Relaxed surfaces of MgHg2Se2S (Cmc21)

Miller indices refer to the conventional cell with roughly a = 12.9 Å, b = 7.4 Å, c = 7.0 Å. A slab's termination, or an adsorbate's site, needn't be the most stable one. Unless it was free, the lattice is the bulk crystal's, which may come from another functional.

A (100) slab (8 Hg, 4 Mg, 4 S and 8 Se atoms), relaxed in r2SCAN+rVV10:
24
Lattice="6.915 0 0 0 7.3037 0 0 0 24.7726" pbc="T T F"
Se 4.374 2.237 7.006
Se 0.916 5.067 7.006
Hg 6.767 2.848 7.715
Hg 3.31 4.456 7.715
Mg 3.534 1.084 9.134
Mg 0.076 6.22 9.134
S 1.077 1.146 9.217
S 4.534 6.157 9.217
Se 4.48 2.403 11.165
Se 1.023 4.9 11.165
Hg 0.25 2.333 11.363
Hg 3.707 4.971 11.363
Hg 3.707 1.319 13.41
Hg 0.25 5.985 13.41
Se 1.023 1.248 13.607
Se 4.48 6.055 13.607
S 4.534 2.506 15.556
Mg 0.076 2.568 15.638
Mg 3.534 4.736 15.638
S 1.077 4.798 15.556
Hg 3.31 0.804 17.058
Hg 6.767 6.5 17.058
Se 0.916 1.415 17.767
Se 4.374 5.889 17.767

A (110) slab (8 Hg, 4 Mg, 4 S and 8 Se atoms), relaxed in r2SCAN+rVV10 with the first 8 atoms held:
24
Lattice="6.915 0 0 0 7.3205 0 0 0 24.9835" pbc="T T F"
Hg 0.151 3.074 11.304
Se 4.394 3.125 11.323
Se 0.937 0.552 11.475
Hg 3.608 0.603 11.493
Se 0.937 4.372 13.49
Hg 3.608 4.363 13.543
Mg 0.004 6.763 13.596
S 4.483 6.775 13.616
Se 0.831 0.502 6.967
S 4.488 3.236 7.241
Hg 3.175 1.222 7.604
Mg 6.713 2.652 7.795
S 1.045 4.201 9.165
Mg 3.509 4.298 9.185
Hg 0.127 6.651 9.231
Se 4.362 6.709 9.256
S 1.013 0.482 15.554
Mg 3.477 0.574 15.56
Hg 0.192 2.933 15.614
Se 4.398 2.98 15.651
Hg 6.689 6.211 17.203
Hg 3.237 4.736 17.294
Se 4.326 6.981 17.816
Se 0.862 4.015 17.95

A (310) slab (12 Hg, 6 Mg, 6 S and 12 Se atoms), relaxed in r2SCAN+rVV10:
36
Lattice="6.915 0 0 0 12.6601 0 0 0 23.0591" pbc="T T F"
Se 4.295 1.035 6.85
Se 4.308 9.45 7.01
S 4.504 5.495 7.179
Hg 6.645 1.018 7.814
Mg 6.709 5.381 7.982
Hg 6.64 9.393 7.968
Hg 3.801 3.29 8.058
Mg 3.539 7.384 8.338
Se 1.045 3.225 8.433
Hg 3.773 11.612 8.396
S 1.082 7.329 8.573
Se 1.019 11.575 8.68
Se 4.458 3.066 10.757
Se 4.504 7.482 10.758
S 4.549 11.733 10.88
Hg 0.207 3.056 10.99
Hg 0.278 7.427 11.109
Mg 0.081 11.695 11.083
Mg 3.538 1.004 11.976
Hg 3.735 5.272 11.95
Hg 3.665 9.643 12.069
S 1.091 0.966 12.179
Se 1.047 5.217 12.301
Se 1.001 9.633 12.302
Se 4.477 1.124 14.379
S 4.539 5.37 14.486
Se 4.502 9.474 14.627
Hg 0.315 1.087 14.663
Mg 0.082 5.314 14.721
Hg 0.344 9.409 15.001
Hg 3.183 3.306 15.092
Mg 3.251 7.318 15.077
Hg 3.188 11.681 15.245
S 1.046 7.204 15.88
Se 0.85 3.249 16.049
Se 0.838 11.664 16.209

A (010) slab (12 Hg, 6 Mg, 6 S and 12 Se atoms), relaxed in r2SCAN+rVV10:
36
Lattice="6.915 0 0 0 12.6892 0 0 0 23.0875" pbc="T T F"
S 1.037 0 6.971
Se 0.868 4.396 7.033
Se 0.868 8.293 7.033
Mg 3.211 0 7.881
Hg 3.205 4.28 7.989
Hg 3.205 8.409 7.989
Hg 0.321 2.097 8.122
Hg 0.321 10.593 8.122
Se 4.506 2.074 8.541
Mg 0.091 6.345 8.535
Se 4.506 10.615 8.541
S 4.527 6.345 8.735
Se 1.008 2.028 10.805
S 1.128 6.345 10.768
Se 1.008 10.661 10.805
Mg 3.577 6.345 11
Hg 3.659 2.09 11.133
Hg 3.659 10.599 11.133
Hg 0.202 4.255 11.955
Hg 0.202 8.434 11.955
Mg 0.119 0 12.087
S 4.585 0 12.32
Se 4.466 4.316 12.283
Se 4.466 8.373 12.283
S 1.069 0 14.352
Se 1.048 4.271 14.547
Se 1.048 8.419 14.547
Mg 3.548 0 14.552
Hg 3.779 4.248 14.965
Hg 3.779 8.441 14.965
Hg 6.663 2.065 15.099
Hg 6.663 10.625 15.099
Mg 6.669 6.345 15.207
Se 4.325 1.948 16.054
S 4.495 6.345 16.117
Se 4.325 10.741 16.054
